Relaxed surfaces of BaRuO3 (P63/mmc)

Miller indices refer to the conventional cell with roughly a = 5.8 Å, c = 14.3 Å. A slab's termination, or an adsorbate's site, needn't be the most stable one. Unless it was free, the lattice is the bulk crystal's, which may come from another functional.

A (10-10) slab with O added as an adsorbate (12 Ba, 37 O and 12 Ru atoms, net moment 12.7 μB), relaxed in RPBE with the first 37 atoms held:
61
Lattice="5.8203 0 0 0 14.3097 0 0 0 25.881" pbc="T T F"
O 2.91 10.797 6.7
Ba 0 11.224 6.731
Ru 0 7.383 7.199
O 1.609 8.218 7.202
O 4.211 8.218 7.202
O 1.529 13.119 7.633
O 4.292 13.119 7.633
O 0 5.764 8.115
Ru 2.91 9.4 8.144
Ru 2.91 12.012 8.277
Ba 2.91 1.067 8.379
O 0 1.199 8.518
Ba 2.91 5.73 8.487
O 1.52 10.616 8.974
O 4.3 10.616 8.974
O 1.395 3.559 9.255
O 4.425 3.559 9.255
O 2.91 8.264 9.903
Ru 0 2.323 9.969
Ru 0 4.835 9.978
Ba 0 13.128 10.027
O 2.91 13.083 10.111
Ba 0 8.592 10.176
O 1.475 6.035 10.743
O 4.345 6.035 10.743
O 1.495 1.172 10.902
O 4.325 1.172 10.902
O 0 3.66 11.607
Ru 2.91 7.15 11.608
Ba 2.91 10.712 11.622
Ba 2.91 3.557 11.759
O 0 10.815 11.774
Ru 2.91 14.305 11.773
O 1.495 8.327 12.479
O 4.325 8.327 12.479
O 1.475 13.19 12.638
O 4.345 13.19 12.638
Ba 0 1.354 13.261
O 2.908 5.929 13.287
O 2.91 1.177 13.37
Ba 0 5.946 13.368
Ru 0.001 9.481 13.423
Ru 0 11.996 13.404
O 1.368 10.73 14.162
O 4.453 10.729 14.163
O 1.494 3.449 14.391
O 4.325 3.451 14.389
O 0.004 8.334 14.854
Ba 2.908 8.18 15.015
Ba 2.91 12.928 14.974
Ru 2.91 2.232 15.146
Ru 2.909 4.804 15.11
O 0.002 13.132 15.195
O 1.532 5.906 15.768
O 4.281 5.905 15.773
O 1.62 0.913 15.948
O 4.203 0.914 15.949
Ru 0.001 0.21 16.564
O 2.911 3.534 16.647
Ba 5.819 3.99 16.676
O 5.818 0.134 18.275

A (10-10) slab with O added as an adsorbate (12 Ba, 37 O and 12 Ru atoms, net moment 10.8 μB), relaxed in RPBE with the first 37 atoms held:
61
Lattice="5.8203 0 0 0 14.3097 0 0 0 25.881" pbc="T T F"
O 2.91 10.797 6.7
Ba 0 11.224 6.731
Ru 0 7.383 7.199
O 1.609 8.218 7.202
O 4.211 8.218 7.202
O 1.529 13.119 7.633
O 4.292 13.119 7.633
O 0 5.764 8.115
Ru 2.91 9.4 8.144
Ru 2.91 12.012 8.277
Ba 2.91 1.067 8.379
O 0 1.199 8.518
Ba 2.91 5.73 8.487
O 1.52 10.616 8.974
O 4.3 10.616 8.974
O 1.395 3.559 9.255
O 4.425 3.559 9.255
O 2.91 8.264 9.903
Ru 0 2.323 9.969
Ru 0 4.835 9.978
Ba 0 13.128 10.027
O 2.91 13.083 10.111
Ba 0 8.592 10.176
O 1.475 6.035 10.743
O 4.345 6.035 10.743
O 1.495 1.172 10.902
O 4.325 1.172 10.902
O 0 3.66 11.607
Ru 2.91 7.15 11.608
Ba 2.91 10.712 11.622
Ba 2.91 3.557 11.759
O 0 10.815 11.774
Ru 2.91 14.305 11.773
O 1.495 8.327 12.479
O 4.325 8.327 12.479
O 1.475 13.19 12.638
O 4.345 13.19 12.638
Ba 0 1.36 13.27
O 2.91 5.939 13.303
O 2.91 1.163 13.382
Ba 0 5.921 13.396
Ru 0 9.467 13.405
Ru 0 12.04 13.44
O 1.355 10.749 14.144
O 4.465 10.749 14.144
O 1.537 3.443 14.382
O 4.284 3.443 14.382
O 0 8.35 14.859
Ba 2.91 8.171 15.02
Ba 2.91 12.892 14.996
Ru 2.91 2.152 15.124
Ru 2.91 4.837 15.113
O 0 13.194 15.061
O 1.532 5.909 15.791
O 4.289 5.909 15.791
O 1.695 0.834 15.949
O 4.125 0.834 15.949
Ru 0 0.404 16.518
O 2.91 3.504 16.591
Ba 0 3.923 16.773
O 0 1.362 18.009

A (10-10) slab with O added as an adsorbate (12 Ba, 37 O and 12 Ru atoms, net moment 10.9 μB), relaxed in RPBE with the first 37 atoms held:
61
Lattice="5.8203 0 0 0 14.3097 0 0 0 25.881" pbc="T T F"
O 2.91 10.797 6.7
Ba 0 11.224 6.731
Ru 0 7.383 7.199
O 1.609 8.218 7.202
O 4.211 8.218 7.202
O 1.529 13.119 7.633
O 4.292 13.119 7.633
O 0 5.764 8.115
Ru 2.91 9.4 8.144
Ru 2.91 12.012 8.277
Ba 2.91 1.067 8.379
O 0 1.199 8.518
Ba 2.91 5.73 8.487
O 1.52 10.616 8.974
O 4.3 10.616 8.974
O 1.395 3.559 9.255
O 4.425 3.559 9.255
O 2.91 8.264 9.903
Ru 0 2.323 9.969
Ru 0 4.835 9.978
Ba 0 13.128 10.027
O 2.91 13.083 10.111
Ba 0 8.592 10.176
O 1.475 6.035 10.743
O 4.345 6.035 10.743
O 1.495 1.172 10.902
O 4.325 1.172 10.902
O 0 3.66 11.607
Ru 2.91 7.15 11.608
Ba 2.91 10.712 11.622
Ba 2.91 3.557 11.759
O 0 10.815 11.774
Ru 2.91 14.305 11.773
O 1.495 8.327 12.479
O 4.325 8.327 12.479
O 1.475 13.19 12.638
O 4.345 13.19 12.638
Ba 5.809 1.407 13.279
O 2.898 5.943 13.275
Ba 5.788 5.959 13.361
Ru 0.015 9.466 13.403
Ru 0.031 12.022 13.394
O 2.955 1.11 13.464
O 1.416 10.705 14.082
O 4.485 10.766 14.122
O 1.467 3.492 14.349
O 4.178 3.47 14.382
O 5.802 8.366 14.864
Ba 2.903 8.235 15.036
Ba 2.932 12.898 15.037
Ru 2.827 4.904 15.087
O 0.279 13.002 15.119
Ru 2.823 2.227 15.221
O 1.455 5.992 15.73
O 4.231 5.952 15.761
O 1.313 1.121 15.877
O 4.341 1.439 16.247
Ru 5.583 0.023 16.398
O 2.762 3.651 16.628
Ba 5.729 3.928 16.631
O 4.562 13.254 17.354

A (10-10) slab with CO added as an adsorbate (12 Ba, 1 C, 37 O and 12 Ru atoms, net moment 8.6 μB), relaxed in RPBE with the first 37 atoms held:
62
Lattice="5.8203 0 0 0 14.3097 0 0 0 25.881" pbc="T T F"
O 2.91 10.797 6.7
Ba 0 11.224 6.731
Ru 0 7.383 7.199
O 1.609 8.218 7.202
O 4.211 8.218 7.202
O 1.529 13.119 7.633
O 4.292 13.119 7.633
O 0 5.764 8.115
Ru 2.91 9.4 8.144
Ru 2.91 12.012 8.277
Ba 2.91 1.067 8.379
O 0 1.199 8.518
Ba 2.91 5.73 8.487
O 1.52 10.616 8.974
O 4.3 10.616 8.974
O 1.395 3.559 9.255
O 4.425 3.559 9.255
O 2.91 8.264 9.903
Ru 0 2.323 9.969
Ru 0 4.835 9.978
Ba 0 13.128 10.027
O 2.91 13.083 10.111
Ba 0 8.592 10.176
O 1.475 6.035 10.743
O 4.345 6.035 10.743
O 1.495 1.172 10.902
O 4.325 1.172 10.902
O 0 3.66 11.607
Ru 2.91 7.15 11.608
Ba 2.91 10.712 11.622
Ba 2.91 3.557 11.759
O 0 10.815 11.774
Ru 2.91 14.305 11.773
O 1.495 8.327 12.479
O 4.325 8.327 12.479
O 1.475 13.19 12.638
O 4.345 13.19 12.638
Ba 0 1.358 13.314
O 2.911 5.929 13.283
O 2.911 1.139 13.423
Ba 5.819 5.953 13.362
Ru 0 9.484 13.405
Ru 0 12.066 13.426
O 1.354 10.767 14.128
O 4.465 10.768 14.127
O 1.551 3.448 14.383
O 4.271 3.448 14.389
O 5.82 8.377 14.864
Ba 2.909 8.195 15.02
Ba 2.91 12.918 15.024
Ru 2.908 4.857 15.085
O 0 13.166 15.055
Ru 2.909 2.146 15.165
O 1.528 5.95 15.754
O 4.286 5.952 15.759
O 1.694 0.845 16.004
O 4.122 0.843 16.009
Ru 5.819 0.4 16.616
O 2.906 3.533 16.588
Ba 5.818 4.065 16.709
C 0.001 1.311 18.185
O 0.004 1.935 19.196

A (10-10) slab with CO added as an adsorbate (12 Ba, 1 C, 37 O and 12 Ru atoms, net moment 8.9 μB), relaxed in RPBE with the first 37 atoms held:
62
Lattice="5.8203 0 0 0 14.3097 0 0 0 25.881" pbc="T T F"
O 2.91 10.797 6.7
Ba 0 11.224 6.731
Ru 0 7.383 7.199
O 1.609 8.218 7.202
O 4.211 8.218 7.202
O 1.529 13.119 7.633
O 4.292 13.119 7.633
O 0 5.764 8.115
Ru 2.91 9.4 8.144
Ru 2.91 12.012 8.277
Ba 2.91 1.067 8.379
O 0 1.199 8.518
Ba 2.91 5.73 8.487
O 1.52 10.616 8.974
O 4.3 10.616 8.974
O 1.395 3.559 9.255
O 4.425 3.559 9.255
O 2.91 8.264 9.903
Ru 0 2.323 9.969
Ru 0 4.835 9.978
Ba 0 13.128 10.027
O 2.91 13.083 10.111
Ba 0 8.592 10.176
O 1.475 6.035 10.743
O 4.345 6.035 10.743
O 1.495 1.172 10.902
O 4.325 1.172 10.902
O 0 3.66 11.607
Ru 2.91 7.15 11.608
Ba 2.91 10.712 11.622
Ba 2.91 3.557 11.759
O 0 10.815 11.774
Ru 2.91 14.305 11.773
O 1.495 8.327 12.479
O 4.325 8.327 12.479
O 1.475 13.19 12.638
O 4.345 13.19 12.638
Ba 5.814 1.39 13.311
O 2.901 5.947 13.273
Ba 5.785 5.952 13.364
Ru 0.009 9.464 13.405
Ru 0.019 12.008 13.413
O 2.967 1.121 13.482
O 1.398 10.704 14.103
O 4.483 10.759 14.143
O 1.489 3.478 14.34
O 4.223 3.515 14.365
O 5.799 8.357 14.861
Ba 2.895 8.243 15.049
Ba 2.888 12.977 14.962
Ru 2.847 4.899 15.086
O 0.249 13.019 15.117
Ru 2.848 2.254 15.21
O 1.461 5.981 15.713
O 4.226 5.964 15.77
O 1.448 1.118 15.947
O 4.39 1.464 16.194
Ru 5.581 14.3 16.465
O 2.771 3.663 16.634
Ba 5.75 3.912 16.634
C 4.55 13.243 17.531
O 3.928 12.526 18.244

A (10-10) slab with CO added as an adsorbate (12 Ba, 1 C, 37 O and 12 Ru atoms, net moment 11.6 μB), relaxed in RPBE with the first 37 atoms held:
62
Lattice="5.8203 0 0 0 14.3097 0 0 0 25.881" pbc="T T F"
O 2.91 10.797 6.7
Ba 0 11.224 6.731
Ru 0 7.383 7.199
O 1.609 8.218 7.202
O 4.211 8.218 7.202
O 1.529 13.119 7.633
O 4.292 13.119 7.633
O 0 5.764 8.115
Ru 2.91 9.4 8.144
Ru 2.91 12.012 8.277
Ba 2.91 1.067 8.379
O 0 1.199 8.518
Ba 2.91 5.73 8.487
O 1.52 10.616 8.974
O 4.3 10.616 8.974
O 1.395 3.559 9.255
O 4.425 3.559 9.255
O 2.91 8.264 9.903
Ru 0 2.323 9.969
Ru 0 4.835 9.978
Ba 0 13.128 10.027
O 2.91 13.083 10.111
Ba 0 8.592 10.176
O 1.475 6.035 10.743
O 4.345 6.035 10.743
O 1.495 1.172 10.902
O 4.325 1.172 10.902
O 0 3.66 11.607
Ru 2.91 7.15 11.608
Ba 2.91 10.712 11.622
Ba 2.91 3.557 11.759
O 0 10.815 11.774
Ru 2.91 14.305 11.773
O 1.495 8.327 12.479
O 4.325 8.327 12.479
O 1.475 13.19 12.638
O 4.345 13.19 12.638
Ba 5.815 1.431 13.193
Ba 5.76 5.866 13.206
O 2.824 5.958 13.268
Ru 0.076 9.504 13.312
Ru 0.015 12.008 13.429
O 2.921 1.161 13.472
O 1.451 10.729 14.102
O 4.482 10.699 14.148
O 1.38 3.515 14.444
O 4.126 3.681 14.454
Ba 2.893 12.941 14.896
O 0.071 8.012 14.968
Ba 3.201 8.54 14.968
Ru 2.761 4.956 15.107
Ru 2.807 2.29 15.266
O 0.037 12.933 15.257
O 0.996 6.15 15.815
O 3.947 6.118 15.927
C 0.744 7.459 15.978
Ru 5.771 0.256 16.14
O 4.273 1.288 16.148
O 1.617 1.024 16.215
O 2.719 3.711 16.688
Ba 5.517 4.014 16.726
O 1.161 8.108 16.957

A (10-10) slab (12 Ba, 36 O and 12 Ru atoms, net moment 11.2 μB), relaxed in RPBE with the first 37 atoms held:
60
Lattice="5.8203 0 0 0 14.3097 0 0 0 25.881" pbc="T T F"
O 2.91 10.797 6.7
Ba 0 11.224 6.731
Ru 0 7.383 7.199
O 1.609 8.218 7.202
O 4.211 8.218 7.202
O 1.529 13.119 7.633
O 4.292 13.119 7.633
O 0 5.764 8.115
Ru 2.91 9.4 8.144
Ru 2.91 12.012 8.277
Ba 2.91 1.067 8.379
O 0 1.199 8.518
Ba 2.91 5.73 8.487
O 1.52 10.616 8.974
O 4.3 10.616 8.974
O 1.395 3.559 9.255
O 4.425 3.559 9.255
O 2.91 8.264 9.903
Ru 0 2.323 9.969
Ru 0 4.835 9.978
Ba 0 13.128 10.027
O 2.91 13.083 10.111
Ba 0 8.592 10.176
O 1.475 6.035 10.743
O 4.345 6.035 10.743
O 1.495 1.172 10.902
O 4.325 1.172 10.902
O 0 3.66 11.607
Ru 2.91 7.15 11.608
Ba 2.91 10.712 11.622
Ba 2.91 3.557 11.759
O 0 10.815 11.774
Ru 2.91 14.305 11.773
O 1.495 8.327 12.479
O 4.325 8.327 12.479
O 1.475 13.19 12.638
O 4.345 13.19 12.638
Ba 0 1.444 13.213
O 2.911 5.925 13.269
Ba 0 5.964 13.356
Ru 0 9.473 13.404
Ru 0 12.006 13.411
O 2.91 1.11 13.472
O 1.388 10.728 14.12
O 4.433 10.729 14.121
O 1.518 3.457 14.417
O 4.301 3.458 14.416
O 0 8.361 14.861
Ba 2.91 12.903 14.904
Ba 2.909 8.212 15.002
Ru 2.91 4.853 15.11
Ru 2.91 2.234 15.247
O 0.003 12.924 15.255
O 1.527 5.965 15.746
O 4.291 5.967 15.746
Ru 5.819 0.247 16.18
O 1.621 1.045 16.16
O 4.203 1.053 16.162
O 2.908 3.644 16.686
Ba 5.819 4.071 16.654

A (10-10) slab (12 Ba, 36 O and 12 Ru atoms, net moment 24 μB), relaxed in r2SCAN:
60
Lattice="5.7444 0 0 0 14.1237 0 0 0 25.7496" pbc="T T F"
O 2.872 10.681 8.016
Ba 0 11.006 8.011
O 1.556 8.173 8.332
O 4.188 8.173 8.332
Ru 0 7.274 8.389
O 1.49 12.973 8.891
O 4.254 12.973 8.891
O 0 5.716 9.346
Ru 2.872 9.241 9.39
Ru 2.872 11.927 9.536
Ba 2.872 1.1 9.633
O 0 1.147 9.734
Ba 2.872 5.614 9.675
O 1.528 10.494 10.237
O 4.217 10.494 10.237
O 1.344 3.497 10.492
O 4.4 3.497 10.492
O 2.872 8.088 11.044
Ru 0 2.206 11.204
Ru 0 4.821 11.186
Ba 0 12.896 11.237
Ba 0 8.509 11.331
O 2.872 12.944 11.331
O 1.467 5.933 11.928
O 4.278 5.933 11.928
O 1.466 1.161 12.139
O 4.278 1.161 12.139
O 0 3.619 12.78
Ru 2.872 7.052 12.762
Ba 2.872 10.58 12.805
Ba 2.872 3.519 12.944
O 0 10.681 12.97
Ru 2.872 14.114 12.987
O 1.466 8.223 13.611
O 4.278 8.223 13.611
O 1.467 12.994 13.821
O 4.278 12.994 13.821
Ba 0 1.447 14.419
O 2.872 5.882 14.418
Ba 0 5.834 14.513
Ru 0 9.268 14.546
Ru 0 11.883 14.563
O 2.872 1.026 14.705
O 1.344 10.558 15.258
O 4.4 10.558 15.258
O 1.528 3.432 15.512
O 4.217 3.432 15.512
O 0 8.209 16.015
Ba 2.872 8.162 16.116
Ba 2.872 12.676 16.075
Ru 2.872 4.865 16.213
Ru 2.872 2.179 16.36
O 0 12.778 16.404
O 1.49 5.912 16.859
O 4.254 5.912 16.859
Ru 0 0.212 17.361
O 1.556 1.111 17.418
O 4.188 1.111 17.418
O 2.872 3.619 17.734
Ba 0 3.945 17.739
